Relaxed surfaces of Sn2S3 (Pnma)

Miller indices refer to the conventional cell with roughly a = 8.9 Å, b = 3.8 Å, c = 14.0 Å. A slab's termination, or an adsorbate's site, needn't be the most stable one. Unless it was free, the lattice is the bulk crystal's, which may come from another functional.

A (001) slab (12 S and 8 Sn atoms), relaxed in r2SCAN:
20
Lattice="3.7316 0 0 0 8.7059 0 0 0 27.0686" pbc="T T F"
S 0.933 6.862 6.685
Sn 2.799 8.555 7.39
S 2.799 4.052 8.251
Sn 0.933 5.7 8.926
S 2.799 7.304 9.699
S 0.933 1.384 9.858
Sn 2.799 2.985 10.594
S 0.933 4.638 11.292
Sn 0.933 0.157 12.249
S 2.799 1.892 12.874
S 2.799 6.245 14.195
Sn 0.933 4.51 14.82
S 0.933 0.285 15.776
Sn 2.799 7.338 16.474
S 0.933 5.737 17.211
S 2.799 2.951 17.37
Sn 0.933 1.347 18.143
S 2.799 8.405 18.818
Sn 2.799 4.202 19.679
S 0.933 2.51 20.384

A (001) slab with CO added as an adsorbate (1 C, 1 O, 24 S and 16 Sn atoms), relaxed in r2SCAN with the first 20 atoms held:
42
Lattice="7.4631 0 0 0 8.7059 0 0 0 27.0686" pbc="T T F"
S 0.933 6.862 5.435
S 4.664 6.862 5.435
Sn 2.799 8.555 6.14
Sn 6.53 8.555 6.14
S 2.799 4.052 7.001
S 6.53 4.052 7.001
Sn 0.933 5.7 7.676
Sn 4.664 5.7 7.676
S 2.799 7.304 8.449
S 6.53 7.304 8.449
S 0.933 1.384 8.608
S 4.664 1.384 8.608
Sn 2.799 2.985 9.344
Sn 6.53 2.985 9.344
S 0.933 4.638 10.042
S 4.664 4.638 10.042
Sn 0.933 0.157 10.999
Sn 4.664 0.157 10.999
S 2.799 1.892 11.624
S 6.53 1.892 11.624
S 6.53 6.244 12.95
S 2.797 6.244 12.95
Sn 0.932 4.508 13.575
Sn 4.663 4.509 13.574
S 0.932 0.285 14.534
S 4.663 0.285 14.534
Sn 2.797 7.339 15.23
Sn 6.53 7.339 15.229
S 0.931 5.736 15.967
S 4.664 5.738 15.964
S 2.799 2.95 16.118
S 6.528 2.949 16.116
Sn 4.663 1.35 16.899
Sn 0.932 1.354 16.9
S 2.796 8.408 17.576
S 6.531 8.407 17.576
Sn 2.801 4.213 18.425
Sn 6.526 4.214 18.422
S 0.931 2.531 19.135
S 4.664 2.514 19.138
C 0.947 6.404 20.775
O 0.998 7.516 20.941

A (001) slab (24 S and 16 Sn atoms), relaxed in HSE06+D4 with the first 20 atoms held:
40
Lattice="7.4631 0 0 0 8.7059 0 0 0 27.0686" pbc="T T F"
S 0.933 6.862 5.435
S 4.664 6.862 5.435
Sn 2.799 8.555 6.14
Sn 6.53 8.555 6.14
S 2.799 4.052 7.001
S 6.53 4.052 7.001
Sn 0.933 5.7 7.676
Sn 4.664 5.7 7.676
S 2.799 7.304 8.449
S 6.53 7.304 8.449
S 0.933 1.384 8.608
S 4.664 1.384 8.608
Sn 2.799 2.985 9.344
Sn 6.53 2.985 9.344
S 0.933 4.638 10.042
S 4.664 4.638 10.042
Sn 0.933 0.157 10.999
Sn 4.664 0.157 10.999
S 2.799 1.892 11.624
S 6.53 1.892 11.624
S 2.799 6.244 12.769
S 6.53 6.244 12.769
Sn 0.933 4.479 13.364
Sn 4.664 4.479 13.364
S 0.933 0.263 14.318
S 4.664 0.263 14.318
Sn 2.799 7.335 15.024
Sn 6.53 7.335 15.024
S 2.799 2.941 15.845
S 6.53 2.941 15.845
S 0.933 5.755 15.751
S 4.664 5.755 15.751
Sn 0.933 1.356 16.623
Sn 4.664 1.356 16.623
S 2.799 8.435 17.314
S 6.53 8.435 17.314
Sn 2.799 4.244 18.128
Sn 6.53 4.244 18.128
S 0.933 2.539 18.822
S 4.664 2.539 18.822

A (001) slab with CO added as an adsorbate (1 C, 1 O, 24 S and 16 Sn atoms), relaxed in HSE06+D4 with the first 20 atoms held:
42
Lattice="7.4631 0 0 0 8.7059 0 0 0 27.0686" pbc="T T F"
S 0.933 6.862 5.435
S 4.664 6.862 5.435
Sn 2.799 8.555 6.14
Sn 6.53 8.555 6.14
S 2.799 4.052 7.001
S 6.53 4.052 7.001
Sn 0.933 5.7 7.676
Sn 4.664 5.7 7.676
S 2.799 7.304 8.449
S 6.53 7.304 8.449
S 0.933 1.384 8.608
S 4.664 1.384 8.608
Sn 2.799 2.985 9.344
Sn 6.53 2.985 9.344
S 0.933 4.638 10.042
S 4.664 4.638 10.042
Sn 0.933 0.157 10.999
Sn 4.664 0.157 10.999
S 2.799 1.892 11.624
S 6.53 1.892 11.624
S 2.797 6.253 12.781
S 6.531 6.253 12.781
Sn 0.932 4.49 13.376
Sn 4.664 4.491 13.374
S 0.932 0.273 14.327
S 4.664 0.274 14.327
Sn 2.797 7.347 15.036
Sn 6.531 7.347 15.036
S 2.798 2.956 15.847
S 6.529 2.956 15.847
S 0.932 5.769 15.766
S 4.664 5.769 15.761
Sn 0.932 1.378 16.629
Sn 4.664 1.375 16.627
S 2.797 8.453 17.324
S 6.531 8.453 17.324
Sn 2.803 4.264 18.135
Sn 6.525 4.264 18.135
S 4.664 2.548 18.831
S 0.932 2.571 18.829
C 0.927 6.654 20.194
O 0.923 7.729 20.511

A (001) slab with H added as an adsorbate (1 H, 24 S and 16 Sn atoms), relaxed in r2SCAN+rVV10 with the first 20 atoms held:
41
Lattice="7.5152 0 0 0 8.9743 0 0 0 27.2996" pbc="T T F"
S 2.818 6.373 5.884
S 6.576 6.373 5.884
Sn 0.939 4.689 6.613
Sn 4.697 4.689 6.613
S 0.939 0.231 7.345
S 4.697 0.231 7.345
Sn 2.818 7.576 8.082
Sn 6.576 7.576 8.082
S 2.818 3.024 8.846
S 6.576 3.024 8.846
S 0.939 5.983 8.901
S 4.697 5.983 8.901
Sn 0.939 1.437 9.601
Sn 4.697 1.437 9.601
S 2.818 8.772 10.364
S 6.576 8.772 10.364
Sn 2.818 4.267 11.276
Sn 6.576 4.267 11.276
S 0.939 2.52 11.873
S 4.697 2.52 11.873
S 0.94 7.043 12.843
S 4.698 6.967 12.946
Sn 2.853 8.746 13.525
Sn 6.544 8.746 13.525
S 2.873 4.237 14.505
S 6.524 4.237 14.504
Sn 0.941 5.964 15.069
Sn 4.699 5.902 15.253
S 0.942 1.499 15.922
S 4.698 1.453 15.926
S 2.865 7.528 15.97
S 6.532 7.529 15.969
Sn 2.862 3.031 16.767
Sn 6.536 3.03 16.766
S 4.7 4.684 17.536
S 0.942 4.616 17.753
Sn 0.942 0.118 18.161
Sn 4.699 0.064 18.168
S 2.832 1.766 18.945
S 6.567 1.766 18.944
H 0.942 3.841 18.872

A (001) slab with H added as an adsorbate (1 H, 24 S and 16 Sn atoms), relaxed in r2SCAN+rVV10 with the first 20 atoms held:
41
Lattice="7.5152 0 0 0 8.9743 0 0 0 27.2996" pbc="T T F"
S 2.818 6.373 5.884
S 6.576 6.373 5.884
Sn 0.939 4.689 6.613
Sn 4.697 4.689 6.613
S 0.939 0.231 7.345
S 4.697 0.231 7.345
Sn 2.818 7.576 8.082
Sn 6.576 7.576 8.082
S 2.818 3.024 8.846
S 6.576 3.024 8.846
S 0.939 5.983 8.901
S 4.697 5.983 8.901
Sn 0.939 1.437 9.601
Sn 4.697 1.437 9.601
S 2.818 8.772 10.364
S 6.576 8.772 10.364
Sn 2.818 4.267 11.276
Sn 6.576 4.267 11.276
S 0.939 2.52 11.873
S 4.697 2.52 11.873
S 0.938 6.98 12.933
S 4.696 6.991 12.923
Sn 2.817 8.728 13.478
Sn 6.574 8.728 13.478
S 2.812 4.273 14.427
S 6.58 4.273 14.427
Sn 0.938 5.878 15.21
Sn 4.696 5.9 15.207
S 0.939 1.494 15.841
S 4.695 1.501 15.871
S 2.805 7.494 15.973
S 6.587 7.494 15.974
Sn 2.856 3.125 16.728
Sn 6.535 3.125 16.729
S 0.94 4.669 17.524
S 4.695 4.696 17.563
Sn 4.695 8.949 17.982
Sn 0.938 0.489 18.072
H 0.941 7.836 18.563
S 2.851 1.713 18.94
S 6.539 1.71 18.942

A (001) slab with H added as an adsorbate (1 H, 24 S and 16 Sn atoms), relaxed in r2SCAN+rVV10 with the first 20 atoms held:
41
Lattice="7.5152 0 0 0 8.9743 0 0 0 27.2996" pbc="T T F"
S 2.818 6.373 5.884
S 6.576 6.373 5.884
Sn 0.939 4.689 6.613
Sn 4.697 4.689 6.613
S 0.939 0.231 7.345
S 4.697 0.231 7.345
Sn 2.818 7.576 8.082
Sn 6.576 7.576 8.082
S 2.818 3.024 8.846
S 6.576 3.024 8.846
S 0.939 5.983 8.901
S 4.697 5.983 8.901
Sn 0.939 1.437 9.601
Sn 4.697 1.437 9.601
S 2.818 8.772 10.364
S 6.576 8.772 10.364
Sn 2.818 4.267 11.276
Sn 6.576 4.267 11.276
S 0.939 2.52 11.873
S 4.697 2.52 11.873
S 0.905 7.031 12.939
S 4.717 6.985 12.924
Sn 2.822 8.731 13.506
Sn 6.556 8.78 13.454
S 2.845 4.24 14.408
S 6.553 4.236 14.448
Sn 0.967 5.838 15.196
Sn 4.704 5.845 15.17
S 0.977 1.484 15.909
S 4.665 1.513 15.898
S 2.87 7.454 15.938
S 6.52 7.537 16.002
Sn 6.591 3.04 16.761
Sn 2.826 3.125 16.761
S 4.754 4.708 17.496
S 0.892 4.664 17.564
Sn 4.902 8.752 17.787
Sn 1.046 0.117 18.13
S 6.568 1.602 18.846
S 2.758 1.98 19.143
H 1.748 2.823 19.452

A (001) slab (24 S and 16 Sn atoms), relaxed in r2SCAN+rVV10 with the first 20 atoms held:
40
Lattice="7.5152 0 0 0 8.9743 0 0 0 27.2996" pbc="T T F"
S 2.818 6.373 5.884
S 6.576 6.373 5.884
Sn 0.939 4.689 6.613
Sn 4.697 4.689 6.613
S 0.939 0.231 7.345
S 4.697 0.231 7.345
Sn 2.818 7.576 8.082
Sn 6.576 7.576 8.082
S 2.818 3.024 8.846
S 6.576 3.024 8.846
S 0.939 5.983 8.901
S 4.697 5.983 8.901
Sn 0.939 1.437 9.601
Sn 4.697 1.437 9.601
S 2.818 8.772 10.364
S 6.576 8.772 10.364
Sn 2.818 4.267 11.276
Sn 6.576 4.267 11.276
S 0.939 2.52 11.873
S 4.697 2.52 11.873
S 0.94 7.013 12.94
S 4.697 7.013 12.94
Sn 2.818 8.759 13.539
Sn 6.576 8.76 13.538
S 2.819 4.289 14.45
S 6.576 4.288 14.45
Sn 0.94 5.929 15.211
Sn 4.698 5.929 15.211
S 0.94 1.502 15.916
S 4.698 1.502 15.916
S 2.819 7.516 15.965
S 6.576 7.515 15.966
Sn 2.819 3.094 16.732
Sn 6.576 3.095 16.733
S 0.94 4.725 17.469
S 4.697 4.725 17.469
Sn 0.94 0.21 18.206
Sn 4.698 0.21 18.206
S 2.819 1.893 18.933
S 6.576 1.894 18.933

A (001) slab (24 S and 16 Sn atoms), relaxed in HSE06+D4 with the first 20 atoms held:
40
Lattice="7.5152 0 0 0 8.9743 0 0 0 27.2996" pbc="T T F"
S 2.818 6.373 5.884
S 6.576 6.373 5.884
Sn 0.939 4.689 6.613
Sn 4.697 4.689 6.613
S 0.939 0.231 7.345
S 4.697 0.231 7.345
Sn 2.818 7.576 8.082
Sn 6.576 7.576 8.082
S 2.818 3.024 8.846
S 6.576 3.024 8.846
S 0.939 5.983 8.901
S 4.697 5.983 8.901
Sn 0.939 1.437 9.601
Sn 4.697 1.437 9.601
S 2.818 8.772 10.364
S 6.576 8.772 10.364
Sn 2.818 4.267 11.276
Sn 6.576 4.267 11.276
S 0.939 2.52 11.873
S 4.697 2.52 11.873
S 0.939 6.998 13.014
S 4.697 6.998 13.014
Sn 2.818 8.759 13.597
Sn 6.576 8.759 13.597
S 2.818 4.279 14.528
S 6.576 4.279 14.528
Sn 0.939 5.902 15.27
Sn 4.697 5.902 15.27
S 0.939 1.511 15.979
S 4.697 1.511 15.979
S 2.818 7.475 16.008
S 6.576 7.475 16.008
Sn 2.818 3.091 16.78
Sn 6.576 3.091 16.78
S 0.939 4.706 17.508
S 4.697 4.706 17.508
Sn 0.939 0.192 18.249
Sn 4.697 0.192 18.249
S 2.818 1.88 18.961
S 6.576 1.88 18.961

A (001) slab with H added as an adsorbate (1 H, 24 S and 16 Sn atoms), relaxed in HSE06+D4 with the first 20 atoms held:
41
Lattice="7.5152 0 0 0 8.9743 0 0 0 27.2996" pbc="T T F"
S 2.818 6.373 5.884
S 6.576 6.373 5.884
Sn 0.939 4.689 6.613
Sn 4.697 4.689 6.613
S 0.939 0.231 7.345
S 4.697 0.231 7.345
Sn 2.818 7.576 8.082
Sn 6.576 7.576 8.082
S 2.818 3.024 8.846
S 6.576 3.024 8.846
S 0.939 5.983 8.901
S 4.697 5.983 8.901
Sn 0.939 1.437 9.601
Sn 4.697 1.437 9.601
S 2.818 8.772 10.364
S 6.576 8.772 10.364
Sn 2.818 4.267 11.276
Sn 6.576 4.267 11.276
S 0.939 2.52 11.873
S 4.697 2.52 11.873
S 0.939 7.018 12.895
S 4.697 6.964 13.011
Sn 2.839 8.739 13.59
Sn 6.555 8.739 13.591
S 2.899 4.222 14.562
S 6.495 4.222 14.562
Sn 0.939 5.908 15.1
Sn 4.697 5.882 15.296
S 0.939 1.524 15.989
S 4.697 1.455 16.008
S 2.858 7.463 15.998
S 6.536 7.463 15.998
Sn 2.865 3.046 16.803
Sn 6.529 3.046 16.803
S 4.697 4.676 17.562
S 0.939 4.607 17.768
Sn 0.939 0.137 18.22
Sn 4.697 0.088 18.257
H 0.94 3.843 18.89
S 2.827 1.795 18.978
S 6.567 1.795 18.978
